Relaxed structures from a DFT study of an O vacancy near the interface of amorphous Al2O3 on bixbyite In2O3(001)

They can include metastable forms and reference structures, such as a clean host or a free molecule. Learned potentials proposed many of the starting structures, and made any amorphous part.

A reaction's end (Al44HIn48O137, charge +1), relaxed in r2SCAN:
230
Lattice="10.1571 0 0 0 10.1571 0 0 0 26.5713" pbc="T T T"
O 6.476 4.066 0.093
O 1.967 4.497 0.276
O 3.888 9.496 0.319
In 2.694 7.799 0.962
In 7.875 2.724 1.114
In 0.097 4.971 1.111
In 0.224 9.86 1.062
In 5.299 0.587 1.239
In 7.625 7.784 1.155
In 2.712 2.784 1.257
In 5.383 5.46 1.294
O 9.325 1.27 2.063
O 1.229 6.463 2.113
O 6.322 9.118 2.118
O 4.218 4.042 2.206
O 4.03 6.813 2.33
O 1.74 9.196 2.385
O 3.683 1.347 2.527
O 8.745 4.153 2.467
O 6.83 6.364 2.522
O 9.101 8.686 2.451
O 6.52 1.761 2.604
O 1.376 3.664 2.674
In 7.845 0.145 3.313
In 2.685 5.263 3.311
In 0.506 7.78 3.64
In 9.998 2.681 3.675
In 5.547 7.779 3.671
In 4.947 2.694 3.755
In 2.694 0.164 3.982
In 7.822 5.239 4.061
O 4.029 8.742 4.739
O 8.778 1.275 4.848
O 1.384 1.714 4.805
O 6.479 3.691 4.807
O 9.14 6.82 4.778
O 6.825 9.203 4.833
O 3.689 4.153 4.884
O 1.758 6.372 4.86
O 9.246 4.04 5.239
O 6.352 6.452 5.222
O 1.282 9.118 5.186
O 4.135 1.346 5.252
In 0.197 0.504 6.203
In 2.724 2.712 6.2
In 7.821 2.704 6.209
In 5.258 4.908 6.22
In 0.2 5.588 6.201
In 2.706 7.788 6.197
In 7.797 7.788 6.185
In 5.267 9.98 6.187
O 6.386 1.367 7.147
O 1.306 4.05 7.191
O 4.136 6.447 7.168
O 9.235 9.12 7.159
O 6.843 4.132 7.536
O 8.779 6.367 7.528
O 3.69 9.212 7.523
O 1.77 1.28 7.557
O 9.165 1.736 7.621
O 4.068 3.664 7.648
O 1.386 6.819 7.631
O 6.462 8.756 7.598
In 7.815 0.159 8.357
In 2.724 5.237 8.394
In 0.565 2.689 8.737
In 5.626 2.699 8.727
In 4.915 7.793 8.702
In 9.998 7.783 8.727
In 2.743 0.176 9.076
In 7.825 5.249 9.052
O 9.197 3.683 9.844
O 6.466 6.828 9.809
O 6.869 1.262 9.893
O 4.092 1.734 9.912
O 3.679 6.366 9.929
O 1.376 8.767 9.864
O 8.775 9.217 9.941
O 1.794 4.119 9.99
O 6.441 4.041 10.29
O 9.239 6.438 10.322
O 4.156 9.134 10.303
O 1.32 1.359 10.357
In 5.301 0.503 11.246
In 7.908 2.684 11.193
In 5.277 5.575 11.17
In 2.704 7.808 11.227
In 7.786 7.791 11.231
In 2.758 2.676 11.315
In 0.221 4.891 11.259
In 0.181 9.967 11.277
O 4.216 4.05 12.239
O 1.279 6.424 12.312
O 6.364 9.13 12.302
O 9.31 1.35 12.38
O 6.561 1.795 12.525
O 6.801 6.338 12.555
O 4.041 6.886 12.623
O 8.913 4.062 12.679
O 9.11 8.728 12.703
O 1.697 9.139 12.691
O 3.753 1.306 12.828
O 1.509 3.659 12.815
In 7.796 0.16 13.423
In 2.802 5.315 13.354
In 5.1 2.745 13.706
In 0.417 7.671 13.807
In 5.546 7.704 13.761
In 0.035 2.632 13.874
In 7.855 5.25 14.004
In 2.658 0.045 14.168
O 8.944 6.777 14.922
O 4.301 9.169 14.911
O 6.608 3.735 14.965
O 4.091 4.736 14.952
O 6.966 8.959 15.033
O 6.221 1.339 15.05
O 8.909 1.014 15.208
O 1.589 1.569 15.202
O 1.968 6.367 15.202
O 6.329 6.393 15.337
O 1.055 8.898 15.532
O 9.079 3.644 15.55
Al 5.651 9.986 15.633
Al 7.634 2.328 15.695
Al 7.771 7.696 15.978
Al 5.711 4.852 16.05
Al 2.907 5.064 16.245
Al 9.989 10.088 16.216
O 1.41 4.04 16.384
Al 9.913 4.759 16.717
Al 1.478 7.358 16.654
Al 1.502 2.294 16.802
O 8.97 8.828 16.948
O 4.487 4.118 17.207
O 5.415 0.149 17.346
O 10.15 6.441 17.264
O 7.32 4.897 17.354
O 0.489 1 17.544
O 7.287 2.107 17.462
O 6.877 7.574 17.532
O 2.763 6.245 17.581
H 4.681 9.749 17.794
O 1.301 8.418 18.169
O 9.585 3.835 18.276
O 2.27 2.784 18.398
Al 7.82 3.494 18.406
Al 9.681 8.018 18.421
Al 7.355 6.196 18.533
Al 6.451 0.96 18.643
Al 4.02 3.231 18.629
O 4.18 8.645 18.669
Al 5.828 8.189 18.829
Al 0.639 0.6 19.312
Al 0.838 3.534 19.344
Al 2.741 5.832 19.271
Al 2.604 8.713 19.344
O 4.898 1.843 19.373
O 8.721 6.871 19.509
O 6.703 9.535 19.511
O 6.008 6.611 19.592
O 9.574 9.475 19.629
O 6.795 4.022 19.725
O 2.33 0.244 19.82
O 3.893 4.552 19.791
O 7.639 1.54 19.964
O 1.342 5.04 20.004
O 0.213 2.116 20.177
O 2.441 7.239 20.329
Al 8.105 9.87 20.667
Al 3.917 0.995 20.816
Al 6.467 2.595 20.937
Al 5.926 5.392 20.861
Al 8.53 6.812 21.336
Al 9.236 2.254 21.6
O 3.117 2.481 21.575
Al 3.779 4.264 21.619
O 5.554 1.201 21.718
O 4.449 6.11 21.654
Al 1.609 6.221 21.698
O 5.479 3.877 21.828
O 7.364 5.644 21.834
O 7.746 8.391 21.771
O 3.733 9.479 21.772
O 9.091 0.526 22.008
O 7.746 2.942 22.107
O 10.026 6.202 22.061
Al 3.988 7.687 22.283
O 0.103 3.406 22.466
O 2.321 4.704 22.479
Al 1.767 2.844 22.781
O 1.444 0.967 22.898
O 2.349 7.406 22.869
Al 2.899 -0.001 23.194
Al 6.988 4.186 23.186
Al 10.118 0.087 23.399
Al 9.964 4.96 23.434
Al 6.907 8.326 23.406
Al 5.72 1.188 23.483
O 5.192 7.811 23.597
O 0.081 8.592 23.943
O 6.904 10.053 23.992
O 4.083 0.946 24.086
O 6.174 2.728 24.171
O 8.458 4.651 24.223
O 6.146 5.396 24.18
O 7.951 7.375 24.425
O 1.625 3.208 24.54
O 0.877 5.886 24.555
Al 1.74 7.734 24.582
O 2.478 9.379 24.658
O 9.484 1.105 24.756
Al 4.84 6.367 24.897
O 4.077 4.577 25.156
Al 2.318 4.912 25.204
Al 7.487 5.8 25.306
Al 7.931 0.398 25.387
Al 9.432 7.802 25.402
O 3.132 6.81 25.457
Al 0.473 2.295 25.568
Al 5.253 3.298 25.568
Al 3.232 0.504 25.743
O 6.021 6.741 26.29
O 0.878 8.087 26.304
O 8.611 9.184 26.295
O 4.219 2.035 26.407
O 1.601 1.206 26.495
O 6.938 1.22 26.507
O 9.593 3.264 26.548
O 8.799 6.369 26.544

A reaction's end (Al44HIn48O137, charge +1), relaxed in HSE06:
230
Lattice="10.1571 0 0 0 10.1571 0 0 0 26.5713" pbc="T T T"
O 6.445 4.002 0.168
O 1.948 4.501 0.269
O 3.869 9.496 0.354
In 2.68 7.788 0.953
In 7.868 2.696 1.119
In 0.082 4.958 1.085
In 7.611 7.765 1.147
In 0.211 9.847 1.075
In 5.291 0.578 1.245
In 2.71 2.792 1.244
In 5.354 5.44 1.268
O 9.309 1.247 2.102
O 1.194 6.435 2.14
O 6.311 9.098 2.133
O 4.192 4.049 2.242
O 4.005 6.798 2.329
O 1.712 9.173 2.416
O 8.74 4.135 2.482
O 6.796 6.348 2.527
O 9.074 8.67 2.475
O 3.663 1.344 2.552
O 6.497 1.733 2.628
O 1.372 3.631 2.688
In 7.821 0.127 3.323
In 2.651 5.245 3.311
In 0.479 7.76 3.644
In 9.978 2.671 3.679
In 5.521 7.764 3.664
In 4.914 2.679 3.76
In 2.666 0.152 3.989
In 7.791 5.221 4.056
O 1.348 1.693 4.836
O 6.442 3.675 4.828
O 9.109 6.803 4.802
O 4.008 8.723 4.761
O 8.746 1.266 4.87
O 3.656 4.133 4.913
O 1.729 6.353 4.876
O 6.792 9.188 4.855
O 6.32 6.433 5.233
O 1.255 9.104 5.208
O 4.102 1.329 5.279
O 9.202 4.027 5.258
In 0.155 0.487 6.214
In 2.687 2.695 6.216
In 7.778 2.687 6.221
In 5.22 4.891 6.229
In 0.159 5.578 6.207
In 2.673 7.769 6.204
In 7.755 7.773 6.197
In 5.231 9.959 6.199
O 6.344 1.348 7.188
O 1.266 4.039 7.201
O 4.096 6.428 7.19
O 9.183 9.113 7.179
O 8.733 6.354 7.549
O 3.648 9.191 7.548
O 1.719 1.273 7.585
O 9.116 1.714 7.64
O 6.793 4.109 7.555
O 1.337 6.806 7.639
O 6.414 8.743 7.621
O 4.024 3.65 7.676
In 7.757 0.154 8.392
In 2.678 5.228 8.408
In 0.501 2.69 8.746
In 4.867 7.78 8.729
In 9.949 7.772 8.738
In 5.572 2.682 8.758
In 2.688 0.155 9.094
In 7.771 5.231 9.069
O 6.41 6.809 9.833
O 4.028 1.709 9.941
O 9.117 3.652 9.86
O 3.629 6.368 9.938
O 1.325 8.749 9.877
O 8.723 9.198 9.938
O 6.793 1.256 9.952
O 1.712 4.116 9.976
O 1.263 1.348 10.35
O 6.372 4.041 10.289
O 9.189 6.424 10.322
O 4.098 9.132 10.328
In 5.227 5.567 11.221
In 5.207 0.508 11.322
In 2.679 2.669 11.323
In 7.784 2.701 11.262
In 0.136 4.864 11.276
In 2.666 7.794 11.26
In 7.737 7.772 11.254
In 0.126 9.985 11.279
O 4.134 4.014 12.162
O 1.216 6.411 12.34
O 6.304 9.112 12.294
O 9.199 1.369 12.358
O 6.431 1.788 12.645
O 8.757 4.105 12.627
O 6.786 6.337 12.575
O 3.998 6.825 12.635
O 9.085 8.777 12.649
O 1.682 9.162 12.646
O 1.357 3.632 12.737
O 3.628 1.293 12.864
In 7.719 0.14 13.398
In 2.709 5.249 13.37
In 4.912 2.747 13.836
In 5.509 7.64 13.815
In 0.406 7.736 13.788
In 10.008 2.72 13.898
In 7.867 5.288 14.124
In 2.59 0.019 14.243
O 3.795 4.248 14.805
O 8.858 7.021 14.794
O 4.209 9.042 14.908
O 6.876 9.004 15.018
O 1.117 1.39 15.081
O 6.675 3.605 15.058
O 8.667 1.125 15.165
O 5.769 1.288 15.249
O 6.122 6.179 15.245
O 2.132 6.308 15.232
O 9.297 4.128 15.325
O 1.125 8.911 15.422
Al 7.26 2.063 15.766
Al 5.464 9.844 15.813
Al 8.01 8.028 15.973
Al 0.011 0.16 16.085
H 3.3 1.481 16.343
Al 6.012 4.769 16.259
Al 3.028 4.941 16.275
O 1.545 3.909 16.386
Al 1.857 2.167 16.745
Al 10.146 4.771 16.719
Al 1.643 7.275 16.682
O 9.139 9.062 16.89
O 4.607 4.129 17.116
O 0.049 6.508 17.147
O 7.453 4.867 17.389
O 7.086 7.583 17.384
O 0.635 1.077 17.521
O 7.292 2.063 17.529
O 5.63 9.835 17.53
O 2.804 6.116 17.638
O 1.434 8.485 18.024
O 9.734 3.938 18.314
Al 7.974 3.449 18.429
Al 7.601 6.293 18.431
Al 9.837 8.158 18.372
O 2.409 2.826 18.459
Al 4.144 3.216 18.553
Al 5.855 8.27 18.618
Al 6.475 0.816 18.696
O 4.129 7.988 18.96
Al 0.744 0.722 19.277
O 4.965 1.793 19.328
Al 2.593 8.718 19.344
Al 1.066 3.621 19.369
Al 3.311 6.209 19.409
O 6.214 6.597 19.411
O 8.909 6.958 19.458
O 6.776 9.428 19.618
O 9.707 9.564 19.587
O 2.44 0.272 19.746
O 6.908 3.926 19.716
O 4.266 4.568 19.662
O 7.688 1.469 20.002
O 0.284 2.211 20.163
O 1.855 4.925 20.23
O 2.106 7.349 20.315
Al 5.933 5.334 20.616
Al 8.212 9.859 20.658
Al 3.926 1.025 20.769
Al 6.498 2.588 20.921
O 4.284 6.274 21.212
Al 8.57 6.8 21.272
Al 3.7 4.248 21.427
O 3.096 2.492 21.499
Al 9.28 2.287 21.585
O 5.532 1.253 21.719
O 7.312 5.689 21.733
Al 1.665 6.183 21.654
O 5.453 3.96 21.792
O 7.894 8.39 21.793
O 3.734 9.518 21.768
O 9.171 0.554 22.005
O 10.056 6.136 22.011
O 7.767 2.964 22.101
Al 3.988 7.736 22.195
O 0.157 3.413 22.5
O 2.492 4.686 22.669
Al 1.832 2.876 22.818
O 1.491 0.992 22.938
O 2.408 7.366 22.872
Al 6.949 4.253 23.096
Al 2.936 0.018 23.202
Al 6.94 8.323 23.342
Al 0.006 0.097 23.401
Al 9.973 4.974 23.412
Al 5.729 1.214 23.472
O 5.225 7.755 23.48
O 0.121 8.597 23.959
O 6.902 10.051 23.973
O 4.109 0.947 24.116
O 6.166 2.753 24.165
O 8.442 4.705 24.167
O 6.135 5.412 24.174
O 7.957 7.421 24.436
O 1.652 3.172 24.594
O 0.877 5.888 24.562
Al 1.769 7.724 24.552
O 2.507 9.373 24.656
O 9.492 1.078 24.775
Al 4.836 6.367 24.9
Al 2.329 4.881 25.168
Al 7.503 5.848 25.246
O 4.109 4.601 25.291
Al 7.929 0.372 25.375
Al 9.459 7.811 25.402
O 3.146 6.83 25.468
Al 0.472 2.272 25.58
Al 5.265 3.283 25.582
Al 3.23 0.494 25.753
O 6.033 6.732 26.295
O 0.889 8.099 26.33
O 8.621 9.176 26.319
O 4.216 2.019 26.435
O 1.59 1.189 26.533
O 6.945 1.179 26.523
O 8.799 6.37 26.538
O 9.582 3.235 26.564

A reaction's end (Al44HIn48O137, charge +1), relaxed in HSE06:
230
Lattice="10.1571 0 0 0 10.1571 0 0 0 26.5713" pbc="T T T"
O 1.579 1.112 0.02
O 6.561 4.034 0.144
O 1.947 4.511 0.206
O 3.874 9.456 0.318
In 2.672 7.749 0.925
In 0.099 4.955 1.026
In 7.884 2.688 1.146
In 0.218 9.808 1.081
In 5.283 0.54 1.239
In 2.73 2.804 1.189
In 5.31 5.402 1.189
In 7.605 7.728 1.153
O 9.316 1.216 2.088
O 1.205 6.407 2.116
O 6.314 9.072 2.128
O 4.22 4.003 2.222
O 4.002 6.759 2.293
O 1.73 9.124 2.399
O 3.675 1.315 2.52
O 8.789 4.119 2.475
O 6.782 6.292 2.498
O 9.085 8.63 2.469
O 6.516 1.695 2.625
O 1.406 3.602 2.652
In 7.836 0.089 3.307
In 2.674 5.206 3.276
In 10.024 2.635 3.644
In 0.501 7.715 3.624
In 5.542 7.701 3.632
In 4.933 2.639 3.732
In 2.704 0.104 3.949
In 7.814 5.18 4.021
O 4.042 8.668 4.717
O 8.797 1.21 4.839
O 1.39 1.646 4.793
O 6.479 3.626 4.798
O 9.145 6.744 4.778
O 6.833 9.122 4.833
O 3.682 4.087 4.879
O 1.758 6.297 4.853
O 4.143 1.272 5.247
O 9.246 3.974 5.23
O 6.358 6.383 5.213
O 1.299 9.048 5.177
In 0.208 0.432 6.167
In 2.731 2.636 6.176
In 7.834 2.629 6.17
In 5.263 4.832 6.183
In 0.204 5.512 6.179
In 2.717 7.707 6.161
In 7.805 7.708 6.167
In 5.279 9.898 6.156
O 6.42 1.274 7.111
O 9.259 9.038 7.15
O 1.31 3.97 7.187
O 4.141 6.361 7.151
O 1.773 1.194 7.531
O 6.857 4.046 7.519
O 8.794 6.291 7.526
O 3.711 9.107 7.484
O 9.179 1.654 7.598
O 4.081 3.603 7.611
O 1.399 6.734 7.615
O 6.482 8.676 7.594
In 7.855 0.068 8.323
In 2.732 5.148 8.369
In 0.571 2.596 8.71
In 5.642 2.608 8.658
In 4.945 7.668 8.665
In 10.023 7.698 8.714
In 2.757 0.056 9.021
In 7.837 5.153 9.034
O 4.114 1.607 9.742
O 6.912 1.185 9.834
O 9.201 3.58 9.835
O 6.488 6.709 9.792
O 3.702 6.232 9.916
O 1.413 8.651 9.873
O 8.824 9.125 9.936
O 1.801 4.015 9.971
O 4.194 8.984 10.223
O 1.332 1.238 10.292
O 6.431 3.931 10.261
O 9.273 6.334 10.291
In 5.387 0.34 11.098
In 2.787 2.529 11.217
In 7.897 2.59 11.186
In 5.295 5.448 11.172
In 2.76 7.701 11.232
In 7.839 7.683 11.214
In 0.208 4.782 11.259
In 0.245 9.872 11.299
O 6.445 9.009 12.235
O 9.323 1.255 12.343
O 4.222 3.861 12.273
O 1.29 6.296 12.345
O 3.84 1.046 12.406
O 6.608 1.614 12.494
O 6.843 6.253 12.497
O 8.811 4.036 12.621
O 4.068 6.696 12.585
O 1.428 3.493 12.73
O 9.186 8.61 12.707
O 1.819 9.044 12.683
In 2.788 5.104 13.238
In 7.83 0.057 13.441
In 5.006 2.279 13.662
In 5.592 7.595 13.728
In 0.545 7.716 13.825
In 9.99 2.671 13.865
In 7.641 5.12 14.051
In 2.873 0.061 14.162
O 6.273 3.56 14.8
O 4.474 8.978 14.841
O 7.149 8.803 14.984
O 6.206 1.134 15.086
O 8.835 1.131 15.134
O 3.498 4.679 15.121
O 5.993 6.091 15.14
O 8.911 6.542 15.096
H 1.996 1.894 15.304
O 1.792 6.774 15.264
O 8.778 3.74 15.397
O 0.863 9.151 15.517
O 1.071 2.07 15.58
Al 7.458 2.336 15.693
Al 5.189 4.666 15.718
Al 5.77 9.748 15.738
Al 8.184 7.923 16.134
Al 9.999 0.285 16.297
Al 2.39 5.422 16.261
O 0.906 4.512 16.425
Al 9.457 5.323 16.441
Al 1.365 7.755 16.719
O 8.936 9.247 17.102
O 4.832 3.902 17.18
Al 0.863 2.908 17.269
O 9.964 6.942 17.27
O 7.021 7.556 17.389
O 7.348 2.171 17.47
O 8.038 5 17.506
O 5.679 9.913 17.452
O 0.338 1.237 17.746
O 2.714 6.4 17.656
O 1.277 8.816 18.142
O 2.255 3.12 18.445
Al 8.062 3.461 18.507
Al 7.492 6.295 18.518
Al 9.653 8.318 18.544
Al 6.468 0.94 18.612
Al 4.069 3.316 18.561
O 9.878 3.666 18.576
Al 5.852 8.392 18.564
O 4.114 8.207 18.95
O 4.895 1.87 19.325
Al 3.531 6.455 19.341
O 6.003 6.636 19.35
Al 0.657 0.748 19.432
Al 2.558 8.87 19.354
O 8.725 7.086 19.578
O 6.732 9.54 19.597
O 6.877 4.073 19.661
O 4.114 4.696 19.662
O 2.41 0.398 19.799
Al 1.099 3.621 19.775
O 9.622 9.624 19.815
O 7.631 1.595 19.942
O 2.071 7.387 20.168
O 0.35 2.162 20.469
Al 5.842 5.388 20.612
Al 8.071 9.993 20.743
Al 3.92 1.118 20.778
O 1.805 4.878 20.767
Al 6.475 2.691 20.883
O 4.259 6.378 21.231
Al 8.412 6.931 21.349
O 3.036 2.554 21.483
Al 3.595 4.365 21.543
Al 1.462 6.471 21.533
O 5.538 1.314 21.715
O 5.399 4.008 21.743
O 7.181 5.791 21.747
Al 9.31 2.361 21.803
O 3.705 9.538 21.766
O 7.731 8.508 21.855
O 9.926 6.269 22.03
O 9.009 0.641 22.143
O 7.767 3.103 22.053
Al 3.965 7.782 22.256
O 0.222 3.496 22.665
O 2.322 7.391 22.804
O 1.425 0.978 22.931
Al 1.911 2.858 22.968
Al 6.879 4.324 23.078
Al 2.877 0.027 23.188
O 2.852 4.477 23.168
Al 10.105 0.094 23.433
Al 9.92 5.065 23.434
Al 6.852 8.383 23.422
Al 5.675 1.259 23.474
O 5.155 7.806 23.56
O 0.078 8.586 23.951
O 6.819 10.095 24.037
O 4.041 0.981 24.082
O 6.128 2.8 24.143
O 8.38 4.759 24.143
O 6.065 5.446 24.175
O 7.907 7.44 24.441
O 0.892 5.879 24.529
Al 1.728 7.695 24.55
O 2.482 9.353 24.632
O 1.708 2.999 24.73
O 9.466 1.055 24.826
Al 4.824 6.408 24.954
Al 2.421 4.788 25.059
Al 7.454 5.848 25.266
Al 7.891 0.378 25.412
O 3.132 6.833 25.406
Al 9.415 7.819 25.406
Al 5.33 3.27 25.64
O 4.213 4.654 25.622
Al 3.211 0.471 25.745
Al 0.461 2.204 25.651
O 6.049 6.775 26.306
O 0.866 8.077 26.309
O 8.586 9.174 26.335
O 4.235 1.986 26.422
O 6.911 1.22 26.528
O 8.795 6.365 26.516
O 9.573 3.216 26.568
